Relaxed structures from a DFT study of an N vacancy near the interface of SiO2 on GaN(1-100)

They can include metastable forms and reference structures, such as a clean host or a free molecule. Learned potentials proposed many of the starting structures, and made any amorphous part.

A periodic cell (Ga160H8N159O140Si70, charge -1), relaxed in HSE06:
537
Lattice="12.7344 10.3688 0 -12.7344 10.3688 0 -0.7418 0.9081 25.2844" pbc="T T T"
N -1.827 4.654 0.444
N -1.857 15.034 0.382
N -11.223 9.986 0.533
Ga 1.401 18.369 0.549
Ga -1.798 2.653 0.639
N 4.567 4.824 0.638
Ga 1.395 8.022 0.619
N 10.809 9.838 0.583
N 1.469 10.014 0.616
Ga -1.836 13.07 0.584
N 4.58 15.192 0.634
Ga -1.807 18.262 0.597
Ga 1.377 2.711 0.735
N -5.019 4.594 0.714
N 1.383 4.685 0.704
Ga -1.801 7.909 0.667
Ga -4.999 8.004 0.713
Ga 7.753 8.008 0.707
N -1.884 9.866 0.657
Ga 1.418 13.126 0.688
N -5.026 14.964 0.699
N 1.423 15.063 0.653
Ga -8.192 8.049 0.813
Ga 4.556 8.039 0.819
N -8.133 10.005 0.84
Ga -8.156 13.232 0.822
Ga 4.602 13.233 0.814
N -5.046 9.975 0.925
N 4.633 9.995 0.851
N 7.725 9.976 0.923
Ga 7.748 13.047 0.96
Ga -5.007 13.052 0.952
Ga -0.248 15.721 1.421
Ga -0.251 5.4 1.49
Ga -0.214 10.589 1.504
Ga -3.393 15.723 1.537
N -0.182 17.623 1.459
N -0.221 2.037 1.644
Ga -3.39 5.339 1.557
Ga 2.958 5.453 1.603
N -3.392 7.294 1.636
N -0.181 7.358 1.6
Ga 12.536 10.34 1.551
N -0.224 12.538 1.568
Ga 2.966 15.837 1.595
N -3.382 17.666 1.626
Ga -6.564 5.416 1.661
Ga 6.169 5.415 1.656
N -6.581 7.361 1.695
N 2.921 7.401 1.681
N 6.166 7.359 1.693
Ga -9.795 10.625 1.715
Ga -3.392 10.568 1.732
Ga 2.997 10.634 1.707
Ga 9.4 10.559 1.747
N -3.33 12.512 1.729
N 9.409 12.508 1.747
N -9.753 12.579 1.708
N 2.991 12.582 1.695
N 2.913 17.777 1.669
Ga -6.609 10.629 1.846
Ga 6.172 10.625 1.848
N -6.624 12.568 1.843
N 6.12 12.565 1.844
Ga -0.194 18.514 3.204
N -0.228 15.135 3.323
Ga -0.224 2.803 3.447
N -3.395 4.777 3.43
N -0.231 4.779 3.362
N 2.98 4.811 3.446
Ga -0.201 7.993 3.434
N -0.206 9.96 3.383
Ga -0.223 13.182 3.41
N -3.37 15.146 3.413
N 2.958 15.181 3.437
Ga -3.36 2.817 3.539
Ga 2.964 2.848 3.522
Ga -6.599 8.002 3.529
Ga -3.389 7.96 3.473
Ga 2.949 8.011 3.509
Ga 6.183 8 3.528
Ga 9.405 8.004 3.462
Ga -9.843 8.058 3.496
N -3.395 9.92 3.534
N -9.912 10.014 3.546
N 2.981 9.97 3.513
Ga -3.356 13.192 3.52
Ga 2.965 13.223 3.507
N -6.571 15.17 3.499
N 6.144 15.169 3.503
N -6.632 9.952 3.623
N 6.197 9.951 3.626
N 9.497 9.962 3.571
Ga -6.587 13.216 3.615
Ga 6.153 13.215 3.616
Ga -1.76 15.828 4.313
Ga 1.325 15.838 4.309
N -1.712 17.787 4.346
N 1.372 2.267 4.42
Ga -4.973 5.423 4.394
Ga -1.791 5.406 4.357
Ga 1.354 5.414 4.35
Ga 4.556 5.444 4.403
N -8.227 7.402 4.419
N -4.986 7.37 4.424
N -1.78 7.363 4.396
N 1.361 7.373 4.421
N 4.557 7.391 4.428
N 7.798 7.38 4.414
Ga -1.776 10.585 4.381
Ga 1.36 10.611 4.372
N -1.771 12.541 4.407
N -4.956 12.555 4.446
N 1.357 12.565 4.376
Ga -4.947 15.802 4.381
Ga 4.531 15.823 4.396
N 1.295 17.798 4.372
N -1.79 2.245 4.453
Ga -8.274 10.618 4.463
Ga -4.989 10.594 4.451
Ga 4.567 10.613 4.458
Ga 7.851 10.598 4.459
Ga 11.208 10.646 4.513
Ga -11.626 10.667 4.501
N -8.196 12.573 4.469
N 4.537 12.569 4.46
N 7.776 12.558 4.46
Ga 1.365 2.855 6.25
N -4.975 4.793 6.24
N -1.798 4.808 6.225
N 1.365 4.812 6.217
N 4.563 4.803 6.245
Ga -1.781 8.009 6.236
N -1.784 9.964 6.226
N 1.37 9.975 6.216
Ga -1.79 13.212 6.222
Ga 1.361 13.218 6.204
N -4.967 15.161 6.225
N -1.791 15.171 6.175
N 1.359 15.177 6.17
N 4.555 15.171 6.236
Ga -1.761 18.396 6.213
Ga 1.355 18.405 6.232
Ga -1.795 2.851 6.27
Ga -8.203 8.027 6.262
Ga -4.984 8.015 6.258
Ga 1.374 8.018 6.253
Ga 4.555 8.023 6.266
Ga 7.775 8.018 6.253
N -11.346 9.973 6.328
N -8.195 9.976 6.284
N -4.979 9.967 6.277
N 4.551 9.973 6.278
N 7.768 9.969 6.287
N 10.932 9.963 6.339
Ga -8.183 13.216 6.279
Ga -4.965 13.206 6.265
Ga 4.553 13.216 6.271
Ga 7.769 13.206 6.278
Ga 2.957 5.442 7.145
N -0.214 12.57 7.147
N 2.946 12.573 7.141
Ga -6.561 15.803 7.146
Ga -3.368 15.799 7.138
Ga -0.216 15.808 7.133
Ga 2.943 15.81 7.125
Ga 6.159 15.803 7.148
N -3.356 17.746 7.149
N -0.215 2.203 7.186
Ga -3.383 5.431 7.162
Ga -0.216 5.44 7.162
N -6.596 7.385 7.165
N -3.375 7.383 7.16
N -0.198 7.391 7.211
N 2.96 7.395 7.205
N 6.16 7.385 7.165
Ga -9.776 10.619 7.199
Ga -6.588 10.614 7.157
Ga -3.372 10.612 7.151
Ga -0.206 10.612 7.152
Ga 2.95 10.616 7.157
Ga 6.157 10.613 7.159
Ga 9.354 10.614 7.195
N -9.776 12.578 7.169
N -6.567 12.573 7.166
N -3.372 12.57 7.175
N 6.16 12.572 7.168
N 9.349 12.575 7.208
N -0.198 17.752 7.207
N 2.942 17.757 7.195
Ga -0.205 20.975 7.215
Ga -0.223 2.844 9.001
N -3.383 4.795 9.009
N -0.22 4.804 9.008
N 2.958 4.806 8.982
Ga -6.596 8.023 9.001
Ga -3.366 8.024 8.986
Ga 6.149 8.023 9.001
N -9.766 9.977 9.028
N -6.587 9.974 8.985
N -3.38 9.98 8.987
N -0.205 9.975 8.989
N 2.956 9.979 8.99
N 6.145 9.974 8.987
N 9.342 9.978 9.029
Ga -9.769 13.215 8.982
Ga -6.565 13.217 8.99
Ga -3.388 13.211 9.011
Ga -0.223 13.212 8.97
Ga 2.958 13.213 8.96
Ga 6.164 13.216 8.992
Ga 9.339 13.213 9.037
N -6.56 15.17 8.99
N -3.377 15.16 8.987
N -0.221 15.168 8.981
N 2.951 15.17 8.963
N 6.168 15.17 8.992
Ga -3.358 18.393 8.979
N -0.204 20.34 9.047
Ga -0.18 8.026 9.058
Ga 2.959 8.033 9.056
Ga -0.18 18.393 9.054
Ga 2.952 18.401 9.05
N 1.375 2.187 9.876
Ga -4.97 5.415 9.937
Ga 4.564 5.449 9.874
Ga 1.373 5.464 9.914
N -4.973 7.368 9.86
N 7.769 7.366 9.859
Ga -8.174 10.601 9.921
Ga -4.995 10.631 9.869
Ga -1.788 10.617 9.904
Ga 1.379 10.589 9.931
Ga 4.55 10.6 9.904
Ga 7.73 10.631 9.89
Ga 10.94 10.615 9.933
N -8.16 12.563 9.874
N -4.988 12.587 9.947
N -1.798 12.576 9.933
N 1.368 12.553 9.855
N 4.562 12.561 9.864
Ga -4.96 15.783 9.926
Ga -1.803 15.79 9.94
Ga 1.368 15.831 9.898
Ga 4.554 15.816 9.867
N -1.804 2.21 9.958
Ga -1.806 5.421 9.958
N -8.187 7.396 9.978
N -1.782 7.377 9.953
N 4.554 7.399 9.979
Ga -11.348 10.587 9.959
N 7.733 12.589 9.964
N -1.781 17.742 9.953
N 1.402 7.409 10.082
N 1.401 17.773 10.081
Ga 1.381 2.879 11.647
Ga -4.963 8.043 11.642
Ga 7.774 8.042 11.642
Ga 1.375 13.246 11.629
N 1.363 4.843 11.726
N 4.566 4.812 11.68
N -8.195 9.965 11.741
N -5.011 9.987 11.671
N -1.785 9.961 11.722
N 4.53 9.966 11.727
N 7.715 9.986 11.688
N 10.945 9.961 11.749
Ga -8.176 13.223 11.668
Ga 4.551 13.22 11.661
N 1.359 15.207 11.709
N 4.56 15.177 11.672
Ga -1.794 2.855 11.79
N -4.95 4.784 11.802
N -1.829 4.805 11.814
Ga -8.159 8.03 11.84
Ga -1.778 8.013 11.772
Ga 4.578 8.031 11.841
N -11.343 9.938 11.783
N 1.384 9.939 11.757
Ga -5.017 13.209 11.805
Ga -1.793 13.224 11.766
Ga 7.71 13.21 11.82
N -4.944 15.152 11.79
N -1.827 15.172 11.795
Ga -1.778 18.382 11.772
Ga 1.411 8.02 12.012
Ga 1.411 18.386 12.011
N -9.778 12.606 12.524
N 2.947 12.602 12.513
N -0.159 2.154 12.619
N -6.484 7.34 12.607
N 6.252 7.339 12.607
N -3.415 7.43 12.648
Ga -3.408 10.59 12.586
Ga 9.32 10.588 12.605
N -3.394 12.523 12.633
N -0.165 12.523 12.606
Ga -6.582 15.752 12.646
Ga 2.982 15.783 12.643
Ga 6.142 15.752 12.648
N -3.415 17.796 12.648
Ga 2.988 5.418 12.654
Ga -9.766 10.623 12.729
Ga -6.594 10.551 12.669
Ga -0.203 10.553 12.688
Ga 2.959 10.621 12.712
Ga 6.128 10.55 12.671
N -6.637 12.516 12.722
N 6.085 12.515 12.726
N 9.334 12.523 12.651
Ga -0.214 15.744 12.739
Ga -0.201 20.918 12.706
Ga -3.395 5.449 12.814
Ga -0.213 5.375 12.755
Ga -3.39 15.815 12.802
N -0.243 7.331 12.909
N -0.243 17.697 12.906
N 3.103 7.376 13.103
N 3.104 17.736 13.099
H -3.364 12.797 13.614
H 9.36 12.796 13.633
O 2.878 14.819 14.143
Si 0.045 2.767 14.246
O 2.893 4.455 14.156
Si -3.518 8.19 14.25
O -6.63 9.54 14.19
O 6.09 9.536 14.19
O -3.573 9.782 14.183
O 9.156 9.775 14.198
H -9.831 10.307 14.215
H 2.883 10.29 14.195
Si 0.037 13.14 14.233
Si -9.832 13.24 14.163
Si 2.888 13.236 14.152
O -0.187 14.718 14.241
O -6.734 14.782 14.176
O 5.977 14.783 14.177
O -0.185 4.345 14.256
Si -6.359 7.97 14.251
Si 6.373 7.968 14.251
O -0.229 9.622 14.264
Si -6.97 13.214 14.323
Si 5.745 13.215 14.326
Si -3.519 18.551 14.253
O -0.225 19.98 14.278
Si -0.588 8.086 14.511
Si -0.587 18.444 14.511
O -3.28 5.051 14.595
O -3.276 15.401 14.579
O 1.516 2.312 14.785
O -8.453 12.735 14.82
O 1.503 12.676 14.774
O 4.262 12.729 14.815
O -7.519 7.078 14.939
O 5.211 7.08 14.94
Si 3.636 7.485 14.88
O -4.903 7.608 14.887
O 7.827 7.602 14.886
O -2.131 7.766 14.935
Si 3.637 17.843 14.872
O -2.131 18.124 14.933
O -1.073 1.924 15.048
O -1.083 12.312 15.047
O -6.058 12.527 15.43
O 6.65 12.536 15.443
O -9.047 8.907 15.668
O 3.69 8.917 15.68
O 2.851 6.455 15.839
O 0.154 7.395 15.76
O 2.853 16.812 15.832
O 0.155 17.748 15.757
Si -3.38 4.713 16.161
Si -3.375 15.088 16.15
O -4.844 4.15 16.512
O -4.829 14.505 16.51
Si -1.373 2.291 16.586
O -2.366 3.528 16.576
Si -1.365 12.678 16.589
O -2.346 13.927 16.598
Si -5.467 13.077 16.821
Si 7.262 13.085 16.825
O 8.248 11.866 17.126
O -4.501 11.851 17.154
O -3.13 16.26 17.23
O 0.023 2.72 17.258
O -3.11 5.858 17.266
Si -8.835 9.155 17.27
Si 3.894 9.163 17.285
O 0.032 13.094 17.267
Si 0.092 7.588 17.379
O -1.963 11.41 17.382
O 10.77 11.397 17.394
Si 0.095 17.951 17.375
Si 2.785 6.417 17.469
Si 2.788 16.78 17.462
O 0.393 9.162 17.59
O -9.94 10.284 17.63
O 2.789 10.29 17.647
O 0.394 19.527 17.581
O 1.244 6.588 17.924
O -9.095 7.7 17.947
O 1.25 16.956 17.922
O 3.627 7.709 17.96
O -7.446 9.624 17.981
O 5.278 9.629 18.008
O -6.446 13.344 18.058
O 6.305 13.328 18.084
O 3.413 15.46 18.144
O 3.417 5.102 18.152
O -1.25 7.281 18.199
Si -3.368 11.436 18.181
Si 9.356 11.456 18.181
O -1.249 17.642 18.191
Si -11.289 9.982 18.471
Si 1.439 9.987 18.485
Si -2.61 6.529 18.64
Si -2.626 16.91 18.613
Si 0.436 2.502 18.801
O -3.676 10 18.767
O 9.004 10.04 18.786
Si 0.435 12.875 18.813
O 1.644 3.469 19.1
O -3.793 7.5 19.145
O -11.906 11.334 19.051
O 0.817 11.337 19.062
O 1.647 13.834 19.127
O -3.796 17.895 19.118
Si 3.1 4.03 19.335
O -3.311 12.573 19.328
O 9.421 12.62 19.305
Si 3.104 14.404 19.341
O -8.589 13.182 19.369
O 4.156 13.194 19.389
Si -7.006 12.936 19.506
Si 5.737 12.933 19.532
Si 5.622 9.848 19.605
Si -7.096 9.855 19.574
O 1.839 9.011 19.681
O 1.859 19.364 19.654
O -0.776 2.938 19.75
Si -4.168 8.901 19.825
Si 8.55 8.911 19.826
O -6.687 11.395 19.806
O 6.027 11.388 19.845
O -0.785 13.298 19.759
O -2.331 15.959 19.912
O -2.293 5.603 19.953
O -5.782 8.997 20.019
O 6.936 8.985 20.04
Si -2.132 2.39 20.407
Si -2.134 12.744 20.427
O -8.409 9.573 20.496
O 4.31 9.553 20.527
O -6.365 13.784 20.73
O 6.392 13.782 20.75
O 3.121 4.674 20.805
Si -9.798 8.783 20.819
Si 2.914 8.768 20.84
O 3.13 15.069 20.801
O 3.306 7.225 20.901
O 10.898 11.266 20.901
O 3.349 17.616 20.914
O -1.821 11.273 20.976
O -4.559 5.31 21.172
O 5.465 5.816 21.225
O -3.306 9.106 21.195
O 9.427 9.101 21.186
O -4.59 15.678 21.151
O 5.493 16.182 21.229
Si -2.959 5.065 21.34
Si -2.989 15.431 21.305
O -2.633 3.481 21.476
Si 3.869 5.883 21.531
O -2.658 13.852 21.466
Si -6.063 15.145 21.543
Si 3.897 16.263 21.531
Si 6.7 15.146 21.556
O -0.668 19.366 21.737
O -0.675 8.97 21.785
Si -2.016 9.899 21.799
Si -2.016 20.282 21.762
O 2.058 9.131 22.148
O -10.658 9.171 22.112
O -2.376 5.731 22.729
O -2.399 16.104 22.682
Si 0.583 9.268 22.803
Si 0.592 19.665 22.752
O 3.468 5.796 23.105
O -12.401 10.88 23.079
O 0.318 10.851 23.131
O 3.498 16.163 23.106
O -6.066 15.019 23.162
O 6.704 15.034 23.176
O -2.218 10.389 23.316
O 10.522 10.448 23.26
O -4.527 11.012 23.848
O 8.191 11.049 23.788
O -10.079 11.28 23.801
O -7.304 11.064 23.913
O 5.43 11.053 23.917
O 2.637 11.223 23.87
O -4.484 16.925 23.92
O -4.447 6.567 23.969
Si -2.843 6.417 24.134
O -7.092 6.801 24.141
O 5.619 6.793 24.133
Si -2.879 16.8 24.075
O 0.564 18.777 24.089
O 0.554 8.412 24.164
Si -11.617 11.648 24.238
Si -5.827 5.832 24.27
Si -2.993 11.37 24.299
Si 9.726 11.393 24.263
Si 1.105 11.627 24.278
Si -5.853 16.191 24.252
O -2.345 18.271 24.3
O -2.667 2.589 24.373
O 0.797 2.838 24.381
Si 4.029 6.607 24.377
O -2.284 7.877 24.399
O -2.64 12.93 24.364
O 0.799 13.188 24.369
Si 4.051 16.979 24.377
O -9.243 8.088 24.527
O 3.48 8.088 24.533
H -5.688 8.713 24.483
H 7.038 8.712 24.476
Si 4.035 11.648 24.526
Si -8.705 11.667 24.515
Si -5.873 11.523 24.567
Si 6.867 11.525 24.561
O 4.062 13.241 24.558
O -8.64 13.258 24.567
O -5.759 13.094 24.674
O 6.935 13.098 24.681
H 0.67 5.898 25.014
H 0.715 16.301 24.971
